Relaxed surfaces of GdAl2 (Fd-3m)

Miller indices refer to the conventional cell with roughly a = 7.9 Å. A slab's termination, or an adsorbate's site, needn't be the most stable one. Unless it was free, the lattice is the bulk crystal's, which may come from another functional.

A (111) slab (12 Al and 6 Gd atoms, net moment 46.8 μB), relaxed in r2SCAN with the first 6 atoms held:
18
Lattice="5.5781 0 0 -2.789 4.8308 0 0 0 27.3355" pbc="T T F"
Al 0 1.61 12.244
Al 2.789 1.61 12.244
Al 1.395 4.026 12.244
Gd -1.395 4.026 13.952
Al 4.184 0.805 14.522
Gd 1.395 2.415 15.091
Al 1.395 0.792 7.748
Al -0.012 3.227 7.748
Al 2.801 3.227 7.748
Gd 4.184 0.805 9.232
Al 1.395 2.415 9.968
Gd -1.395 4.026 10.588
Al -1.395 2.417 16.823
Al -2.788 4.83 16.823
Al -0.001 4.83 16.823
Gd 1.395 2.415 18.421
Al -1.395 4.026 19.135
Gd 4.184 0.805 19.599

A (111) slab (24 Al and 12 Gd atoms, net moment 92.6 μB), relaxed in r2SCAN with the first 16 atoms held:
36
Lattice="5.5781 0 0 0 9.6615 0 0 0 29.0434" pbc="T T F"
Gd 1.395 4.026 12.244
Gd 4.184 8.856 12.244
Al 1.395 0.805 12.814
Al 4.184 5.636 12.814
Gd 4.184 2.415 13.383
Gd 1.395 7.246 13.383
Al 0 0 15.091
Al 2.789 0 15.091
Al 1.395 2.415 15.091
Al 0 4.831 15.091
Al 2.789 4.831 15.091
Al 4.184 7.246 15.091
Gd 4.184 2.415 16.799
Gd 1.395 7.246 16.799
Al 1.395 4.026 17.368
Al 4.184 8.856 17.368
Gd 1.395 0.797 7.752
Al 4.184 2.31 8.243
Al 1.395 7.366 8.329
Gd 1.395 4.109 8.784
Gd 4.184 8.742 8.878
Al 0.007 1.62 10.505
Al 2.782 1.62 10.505
Al 4.184 4.018 10.504
Al 0.017 6.428 10.563
Al 2.772 6.428 10.563
Al 1.395 8.865 10.557
Gd 1.395 0.802 17.976
Gd 4.184 5.636 18.147
Al 2.794 3.203 19.635
Al 5.574 3.203 19.635
Al 1.395 5.649 19.585
Al 0.034 8.037 19.644
Al 2.755 8.037 19.644
Al 4.184 0.839 19.675
Gd 1.395 0.788 21.17

A (311) slab (40 Al and 20 Gd atoms, net moment 154.9 μB), relaxed in r2SCAN:
60
Lattice="9.6615 0 0 3.2205 10.6812 0 0 0 27.2725" pbc="T T F"
Al 5.589 5.598 7.954
Gd 8.854 1.676 8.572
Gd 10.481 7.064 8.563
Al 3.259 4.822 8.892
Al 7.986 4.877 8.852
Al 4.077 7.529 8.896
Al 9.63 10.201 8.879
Al 2.385 2.136 9.016
Al 4.831 10.257 9.017
Gd 5.58 2.663 9.114
Gd 7.209 8.044 9.117
Al 10.439 4.121 9.982
Al 12.067 9.489 10.014
Gd 4.036 0.24 11.007
Gd 5.649 5.578 11.073
Al 7.238 0.733 11.228
Al 8.022 3.4 11.21
Al 8.845 6.079 11.195
Al 9.663 8.738 11.213
Al 3.227 3.393 11.265
Al 4.833 8.744 11.267
Gd 2.394 6.555 11.475
Gd 0.748 1.24 11.575
Al 5.637 2.667 12.447
Al 7.252 8.011 12.434
Gd 10.459 4.137 13.335
Gd 12.073 9.464 13.362
Al 3.222 1.939 13.639
Al 4.026 4.612 13.636
Al 4.83 7.285 13.633
Al 9.679 7.282 13.619
Al 5.636 9.953 13.636
Al 8.034 1.943 13.653
Gd 7.253 5.088 13.938
Gd 8.861 10.442 13.91
Al 0.8 1.213 14.838
Al 2.414 6.558 14.825
Gd 7.303 7.984 15.697
Gd 5.657 2.67 15.798
Al 3.219 0.48 16.006
Al 4.825 5.832 16.007
Al 10.475 8.492 16.045
Al 8.049 0.486 16.059
Al 8.868 3.145 16.077
Al 9.691 5.825 16.063
Gd 2.402 3.647 16.2
Gd 4.015 8.984 16.266
Al 7.274 5.104 17.29
Al 8.866 10.417 17.259
Gd 0.842 1.181 18.156
Gd 2.471 6.562 18.159
Al 5.666 7.089 18.256
Al 6.441 9.649 18.255
Al 3.974 1.695 18.376
Al 9.726 4.348 18.421
Al 4.792 4.403 18.38
Al 11.303 9.705 18.394
Gd 7.232 2.16 18.709
Gd 8.859 7.548 18.701
Al 2.462 3.627 19.319

A (100) slab (24 Al and 12 Gd atoms, net moment 93.3 μB), relaxed in r2SCAN:
36
Lattice="7.8886 0 0 0 7.8886 0 0 0 27.2129" pbc="T T F"
Gd 6.903 0.986 7.797
Al 4.022 0.105 8.727
Al 1.895 1.868 8.727
Al 7.783 3.863 8.719
Al 6.022 5.997 8.719
Gd 4.87 3.014 9.611
Gd 1.047 6.847 9.611
Al 1.95 3.925 10.619
Al 3.966 5.936 10.619
Al 5.939 0.018 10.678
Al 7.866 1.954 10.678
Gd 6.903 4.93 11.632
Gd 2.958 0.986 11.656
Al 5.907 1.979 12.623
Al 3.939 3.947 12.592
Al 1.977 5.913 12.592
Al 0.009 7.882 12.623
Gd 0.982 2.958 13.606
Gd 4.934 6.903 13.606
Al 1.977 0.003 14.621
Al 3.939 1.969 14.621
Al 5.907 3.938 14.59
Al 0.009 5.923 14.59
Gd 6.903 0.986 15.581
Gd 2.958 4.93 15.556
Al 7.866 3.962 16.535
Al 5.939 5.898 16.535
Al 1.95 1.991 16.594
Al 3.966 7.869 16.594
Gd 4.87 2.902 17.602
Gd 1.047 6.958 17.602
Al 7.783 2.053 18.493
Al 1.895 4.049 18.486
Al 4.022 5.812 18.486
Al 6.022 7.808 18.493
Gd 6.903 4.93 19.416

A (331) slab (48 Al and 24 Gd atoms, net moment 183.4 μB), relaxed in r2SCAN:
72
Lattice="5.5781 0 0 0 24.3142 0 0 0 26.2386" pbc="T T F"
Al 4.184 2.974 7.911
Gd 4.184 8.101 8.085
Gd 1.395 20.287 8.062
Al 4.184 11.21 8.65
Al -0.001 17.398 8.619
Al 2.79 17.398 8.619
Al 0.005 5.161 8.736
Al 2.784 5.161 8.736
Al 1.395 23.403 8.668
Gd 1.395 2.321 9.185
Gd 4.184 14.444 9.173
Al 1.395 7.329 9.525
Al 4.184 19.542 9.512
Gd 4.184 0.266 9.597
Gd 1.395 12.351 9.663
Al 1.395 15.665 10.234
Al 2.801 9.586 10.437
Al 5.566 9.586 10.437
Al 0.01 21.775 10.438
Al 2.779 21.775 10.438
Al 4.184 3.58 10.52
Gd 4.184 6.789 11.137
Gd 1.395 18.953 11.085
Al 4.184 11.832 11.276
Al 1.395 24.015 11.304
Gd 4.184 16.931 11.504
Gd 1.395 4.791 11.653
Al 0.001 14.073 12.112
Al 2.788 14.073 12.112
Al 2.79 1.921 12.207
Al 5.577 1.921 12.207
Al 4.184 20.177 12.227
Al 1.395 7.994 12.262
Gd 1.395 11.21 12.801
Gd 4.184 23.382 12.817
Al 1.395 16.311 13.036
Al 4.184 4.165 13.203
Gd 4.184 9.265 13.438
Gd 1.395 21.407 13.422
Al 1.395 0.298 14.012
Al 4.184 12.481 13.976
Al 0.001 18.554 14.032
Al 2.788 18.554 14.032
Al 2.79 6.402 14.127
Al 5.577 6.402 14.127
Gd 4.184 15.684 14.586
Gd 1.395 3.544 14.734
Al 4.184 20.774 14.935
Al 1.395 8.643 14.962
Gd 1.395 13.687 15.101
Gd 4.184 1.522 15.153
Al 1.395 16.895 15.719
Al 0.012 10.889 15.802
Al 2.777 10.889 15.802
Al 2.799 23.015 15.801
Al 5.568 23.015 15.801
Al 4.184 4.81 16.005
Gd 4.184 8.124 16.576
Gd 1.395 20.21 16.641
Al 1.395 0.934 16.727
Al 4.184 13.146 16.714
Gd 1.395 6.031 17.066
Gd 4.184 18.154 17.054
Al 2.794 15.314 17.503
Al 5.573 15.314 17.503
Al 0.001 3.077 17.619
Al 2.789 3.077 17.619
Al 1.395 9.265 17.589
Al 4.184 21.387 17.571
Gd 4.184 0.188 18.176
Gd 1.395 12.374 18.153
Al 1.395 17.502 18.328

A (110) slab (16 Al and 8 Gd atoms, net moment 61.4 μB), relaxed in r2SCAN:
24
Lattice="5.5781 0 0 0 7.8886 0 0 0 26.5361" pbc="T T F"
Al 4.184 2.005 7.9
Gd 4.184 4.925 9.047
Gd 1.395 2.833 9.077
Al 0.003 0.044 9.177
Al 2.786 0.044 9.177
Al 1.395 5.913 10.337
Al 4.184 1.956 10.573
Al 2.79 3.951 11.85
Al 5.577 3.951 11.85
Gd 1.395 1.017 11.931
Gd 4.184 6.861 11.866
Al 1.395 5.942 13.22
Al 4.184 1.997 13.317
Gd 4.184 4.962 14.605
Al 0.001 0.006 14.686
Al 2.788 0.006 14.686
Gd 1.395 2.916 14.67
Al 1.395 5.9 15.963
Al 4.184 1.969 16.199
Al 2.792 3.989 17.359
Al 5.575 3.989 17.359
Gd 1.395 0.98 17.49
Gd 4.184 6.777 17.459
Al 1.395 5.95 18.636

A (211) slab (28 Al and 14 Gd atoms, net moment 108.8 μB), relaxed in r2SCAN with the first 14 atoms held:
42
Lattice="5.5781 0 0 0 13.6634 0 0 0 26.6518" pbc="T T F"
Al 0 11.386 11.716
Al 2.789 11.386 11.716
Gd 1.395 0.569 12.521
Al 4.184 2.277 12.521
Gd 1.395 3.985 12.521
Al 1.395 9.109 12.521
Al 0 6.832 13.326
Al 2.789 6.832 13.326
Al 4.184 4.554 14.131
Gd 4.184 9.678 14.131
Al 1.395 11.386 14.131
Gd 4.184 13.094 14.131
Al 0 2.277 14.936
Al 2.789 2.277 14.936
Gd 4.184 0.572 7.748
Al 1.395 2.18 7.685
Gd 4.184 3.946 7.68
Al 2.811 6.826 8.59
Al 5.556 6.826 8.59
Al 1.395 4.532 9.231
Gd 1.395 9.673 9.217
Al 4.184 11.393 9.278
Gd 1.395 13.12 9.415
Al 2.793 2.272 10.069
Al 5.575 2.272 10.069
Gd 4.184 5.087 10.862
Al 1.395 6.841 10.917
Gd 4.184 8.559 10.936
Al 4.184 13.656 10.908
Gd 1.395 5.122 15.599
Al 4.184 6.842 15.717
Al 1.395 13.659 15.801
Gd 1.395 8.609 15.892
Al 2.829 11.364 16.507
Al 5.538 11.364 16.507
Gd 4.184 0.56 17.346
Al 1.395 2.349 17.349
Al 4.184 9.089 17.294
Gd 4.184 4.035 17.397
Al 2.794 6.819 18.076
Al 5.573 6.819 18.076
Al 1.395 4.685 18.688

A (210) slab (24 Al and 12 Gd atoms, net moment 93.2 μB), relaxed in r2SCAN with the first 14 atoms held:
36
Lattice="7.8886 0 0 -3.9443 8.8197 0 0 0 25.9636" pbc="T T F"
Al 0 3.528 11.218
Al 1.972 7.938 11.218
Gd 4.93 2.205 11.659
Al 0 0.882 12.1
Al -1.972 5.292 12.1
Gd -0.986 8.379 12.541
Al 1.972 2.646 12.982
Al 3.944 7.056 12.982
Gd 0.986 5.733 13.423
Al 5.916 0 13.864
Al 3.944 4.41 13.864
Gd -0.986 3.087 14.305
Al 3.944 1.764 14.746
Al -1.972 6.174 14.746
Al 3.815 5.177 7.886
Gd 0.963 4.049 8.193
Al 3.887 2.653 8.663
Al 2.051 7.035 8.671
Gd 6.797 1.313 9.024
Al 5.867 4.391 9.429
Al 3.986 0.04 9.477
Gd -2.907 7.443 9.846
Al 1.939 1.727 10.257
Al -0.004 6.177 10.322
Gd 2.899 4.838 10.873
Gd 1.016 0.413 15.175
Al 1.979 3.522 15.568
Al 0.013 7.93 15.653
Gd 2.885 6.639 16.213
Al 5.926 0.972 16.5
Al -0.011 5.27 16.559
Gd 4.945 4.001 17.012
Al 0.056 2.609 17.251
Al -2.025 7.062 17.27
Gd 2.963 1.257 17.778
Al 2.013 4.203 18.157
